Relaxed structures: Fd-3m ScNi2(111) on R-3c Ga2O3(0001)

1 cell of ScNi2(111) on 1 of Ga2O3(0001), with [01-1] along [1-210]; the film is strained by +3.1% and +3.1% in the plane and −2.1% along its normal. The learned potential PET-MAD placed the film on the substrate, for up to three pairs of terminations. DFT then relaxed up to 6 Å on each side of the interface, with the rest of the substrate held and the rest of the film rigid, and the same atoms of each slab alone.

The interface (16 Ga, 12 Ni, 24 O and 6 Sc atoms), relaxed in r2SCAN+rVV10:
58
Lattice="4.9855 0 0 -2.4927 4.3175 0 0 0 43.2" pbc="T T F"
Ga 0 2.878 7.441
O 1.554 0.06 7.576
O 4.155 1.317 7.577
O 1.766 2.94 7.575
Ga 2.492 1.438 8.465
Ga 4.985 0 8.818
O 3.268 0.106 9.815
O 0.952 1.434 9.816
O 3.258 2.776 9.815
Ga -0.001 2.879 10.672
Ga 2.493 1.44 11.234
O -0.756 1.568 12.065
O 1.513 2.878 12.065
O -0.756 4.188 12.065
Ga 0 0 12.89
Ga 0 2.878 13.478
O 3.473 0 14.302
O 0.756 1.31 14.302
O -1.736 3.008 14.302
Ga 2.493 1.439 15.127
Ga 0 0 15.715
O 1.736 0.129 16.539
O 4.005 1.439 16.539
O 1.736 2.749 16.539
Ga 0 2.878 17.363
Ga 2.493 1.439 17.952
O 0.758 1.569 18.771
O -1.512 2.877 18.771
O 0.756 4.189 18.771
Ga 0.001 0 19.578
Ga 0.001 2.879 20.189
O 1.514 0.004 20.996
O 4.226 1.309 20.995
O 1.74 3.005 20.995
Ga 2.494 1.44 21.811
Ga 0.001 0.001 22.401
O 3.261 0.113 23.227
O 0.962 1.44 23.226
O 3.259 2.767 23.228
Ga 0.001 2.878 24.148
Sc 2.493 1.438 24.713
Ni -0.003 1.459 26.243
Ni -1.216 3.594 26.242
Ni 1.24 3.581 26.244
Sc 2.498 1.441 27.695
Ni 0.009 0 28.094
Sc 0.003 2.882 28.589
Ni 1.257 0.721 30.038
Ni 3.747 0.722 30.037
Ni 2.5 2.877 30.038
Sc 0.014 2.878 31.535
Ni 2.503 1.437 31.965
Sc -2.479 4.317 32.397
Ni -1.235 2.158 33.867
Ni 1.257 2.161 33.867
Ni 0.009 4.313 33.867
Sc 0.015 0.003 35.312
Ni 0.01 2.88 35.713

The strained slab of Fd-3m ScNi2(111) alone (12 Ni and 6 Sc atoms), relaxed in r2SCAN+rVV10:
18
Lattice="4.9855 0 0 -2.4927 4.3175 0 0 0 24" pbc="T T F"
Sc 2.509 1.44 6.633
Ni 0.017 1.461 7.881
Ni -1.21 3.586 7.888
Ni 1.244 3.587 7.881
Sc 2.507 1.441 9.418
Ni 0.011 0.004 9.765
Sc 0.011 2.882 10.238
Ni 1.254 0.719 11.713
Ni 3.759 0.72 11.715
Ni 2.507 2.889 11.714
Sc 0.017 2.881 13.203
Ni 2.506 1.441 13.633
Sc 0.017 0.003 14.064
Ni -1.232 2.161 15.535
Ni 1.26 2.164 15.535
Ni 0.012 4.316 15.534
Sc 0.019 0.006 16.979
Ni 0.013 2.884 17.38

The interface (16 Ga, 12 Ni, 24 O and 6 Sc atoms), relaxed in r2SCAN+rVV10:
58
Lattice="4.9855 0 0 -2.4927 4.3175 0 0 0 43.2" pbc="T T F"
Ga 0 2.878 7.505
O 1.554 0.06 7.64
O 4.155 1.317 7.64
O 1.766 2.94 7.639
Ga 2.492 1.438 8.529
Ga 4.985 0 8.882
O 3.268 0.106 9.879
O 0.952 1.434 9.88
O 3.258 2.776 9.879
Ga -0.001 2.879 10.735
Ga 2.493 1.44 11.298
O -0.756 1.568 12.129
O 1.513 2.878 12.129
O -0.756 4.188 12.129
Ga 0 0 12.954
Ga 0 2.878 13.542
O 3.473 0 14.366
O 0.756 1.31 14.366
O -1.736 3.008 14.366
Ga 2.493 1.439 15.19
Ga 0 0 15.779
O 1.736 0.129 16.603
O 4.005 1.439 16.603
O 1.736 2.749 16.603
Ga 0 2.878 17.427
Ga 2.493 1.439 18.016
O 0.757 1.567 18.834
O -1.515 2.879 18.833
O 0.758 4.19 18.833
Ga 0 0 19.647
Ga 0 2.878 20.246
O -0.759 1.316 21.067
O 1.731 3.003 21.066
O -0.974 4.316 21.067
Ga 2.493 1.439 21.916
Ga 4.985 0 22.447
O 3.279 0.159 23.31
O 0.991 1.397 23.309
O 3.207 2.76 23.309
Ga -0.001 2.878 24.061
Sc 2.492 1.439 24.935
Ni 0.004 2.868 26.273
Sc -2.488 4.31 26.706
Ni 2.492 0.034 28.1
Ni 1.282 2.13 28.106
Ni 3.702 2.133 28.1
Sc 2.491 4.312 29.609
Ni 2.495 1.43 30.064
Sc 0.002 2.871 30.432
Ni 1.258 0.715 31.961
Ni 3.738 0.715 31.957
Ni 2.498 2.861 31.958
Sc 0.003 2.866 33.447
Ni 2.495 4.308 33.844
Sc 2.495 1.426 34.584
Ni 0.001 1.46 35.662
Ni -1.218 3.569 35.662
Ni 1.219 3.568 35.66

The strained slab of Fd-3m ScNi2(111) alone (12 Ni and 6 Sc atoms), relaxed in r2SCAN+rVV10:
18
Lattice="4.9855 0 0 -2.4927 4.3175 0 0 0 23.04" pbc="T T F"
Sc 2.498 1.427 6.553
Ni -0.009 2.873 6.979
Sc 2.499 4.305 7.611
Ni 2.491 0.005 8.887
Ni 1.253 2.145 8.888
Ni 3.725 2.143 8.888
Sc 2.485 4.312 10.471
Ni 2.492 1.428 10.842
Sc 0.002 2.868 11.279
Ni 1.255 0.713 12.763
Ni 3.735 0.713 12.759
Ni 2.495 2.859 12.759
Sc 0 2.865 14.248
Ni 2.492 4.306 14.645
Sc 2.492 1.424 15.386
Ni -0.002 1.458 16.463
Ni -1.221 3.567 16.463
Ni 1.216 3.567 16.462
